Relaxed surfaces of CdSnP2 (I-42d)

Miller indices refer to the conventional cell with roughly a = 5.9 Å, c = 11.6 Å. A slab's termination, or an adsorbate's site, needn't be the most stable one. Unless it was free, the lattice is the bulk crystal's, which may come from another functional.

A (001) slab (12 Cd, 24 P and 12 Sn atoms), relaxed in r2SCAN+rVV10 with the first 24 atoms held:
48
Lattice="8.3574 0 0 0 8.3574 0 0 0 30.2651" pbc="T T F"
P 2.06 0.03 11.522
P 2.119 4.149 11.522
P 6.239 4.208 11.522
P 6.298 8.328 11.522
Sn 2.089 2.089 12.966
Cd 6.268 2.089 12.966
Cd 2.089 6.268 12.966
Sn 6.268 6.268 12.966
P 0.03 2.119 14.411
P 4.149 2.06 14.411
P 8.328 6.239 14.411
P 4.208 6.298 14.411
Cd 0 0 15.855
Sn 4.179 0 15.855
Sn 0 4.179 15.855
Cd 4.179 4.179 15.855
P 6.239 0.03 17.299
P 6.298 4.149 17.299
P 2.06 4.208 17.299
P 2.119 8.328 17.299
Cd 2.089 2.089 18.743
Sn 6.268 2.089 18.743
Sn 2.089 6.268 18.743
Cd 6.268 6.268 18.743
Sn 6.234 2.277 6.734
Cd 6.234 5.042 7.449
Sn 1.975 5.279 7.523
Cd 2.063 2.249 7.958
P 8.294 6.356 8.462
P 8.084 2.045 8.614
P 4.414 2.087 8.616
P 4.106 6.186 8.578
Sn 4.186 4.149 10.099
Cd 8.345 4.196 10.065
Cd 4.187 8.305 10.054
Sn 8.341 8.339 10.056
P 4.265 2.12 20.199
P 8.271 2.059 20.199
P 4.092 6.239 20.199
P 0.086 6.299 20.199
Sn 0.004 0.001 21.686
Cd 4.174 0.001 21.665
Cd 0.005 4.179 21.663
Sn 4.175 4.178 21.685
P 2.122 1.031 22.916
P 2.056 3.149 22.916
P 6.303 5.21 22.906
P 6.234 7.326 22.906

A (001) slab (12 Cd, 24 P and 12 Sn atoms), relaxed in r2SCAN+rVV10 with the first 24 atoms held:
48
Lattice="8.3574 0 0 0 8.3574 0 0 0 30.2651" pbc="T T F"
P 2.06 0.03 11.522
P 2.119 4.149 11.522
P 6.239 4.208 11.522
P 6.298 8.328 11.522
Sn 2.089 2.089 12.966
Cd 6.268 2.089 12.966
Cd 2.089 6.268 12.966
Sn 6.268 6.268 12.966
P 0.03 2.119 14.411
P 4.149 2.06 14.411
P 8.328 6.239 14.411
P 4.208 6.298 14.411
Cd 0 0 15.855
Sn 4.179 0 15.855
Sn 0 4.179 15.855
Cd 4.179 4.179 15.855
P 6.239 0.03 17.299
P 6.298 4.149 17.299
P 2.06 4.208 17.299
P 2.119 8.328 17.299
Cd 2.089 2.089 18.743
Sn 6.268 2.089 18.743
Sn 2.089 6.268 18.743
Cd 6.268 6.268 18.743
Sn 6.238 2.292 6.734
Cd 6.235 5.058 7.456
Sn 1.976 5.278 7.513
Cd 2.066 2.242 7.96
P 8.3 6.357 8.462
P 8.086 2.045 8.612
P 4.418 2.087 8.613
P 4.104 6.188 8.577
Sn 4.186 4.15 10.099
Cd 8.347 4.198 10.065
Cd 4.188 8.306 10.056
Sn 8.34 8.34 10.057
P 8.274 2.044 20.207
P 4.262 2.134 20.207
P 0.084 6.278 20.196
P 4.094 6.26 20.196
Sn 0.174 0.003 21.69
Cd 3.921 0.037 21.685
Cd 0.257 4.143 21.683
Sn 4.005 4.176 21.689
P 6.339 5.247 22.659
P 6.197 7.289 22.66
P 2.065 0.997 23.207
P 2.114 3.184 23.206
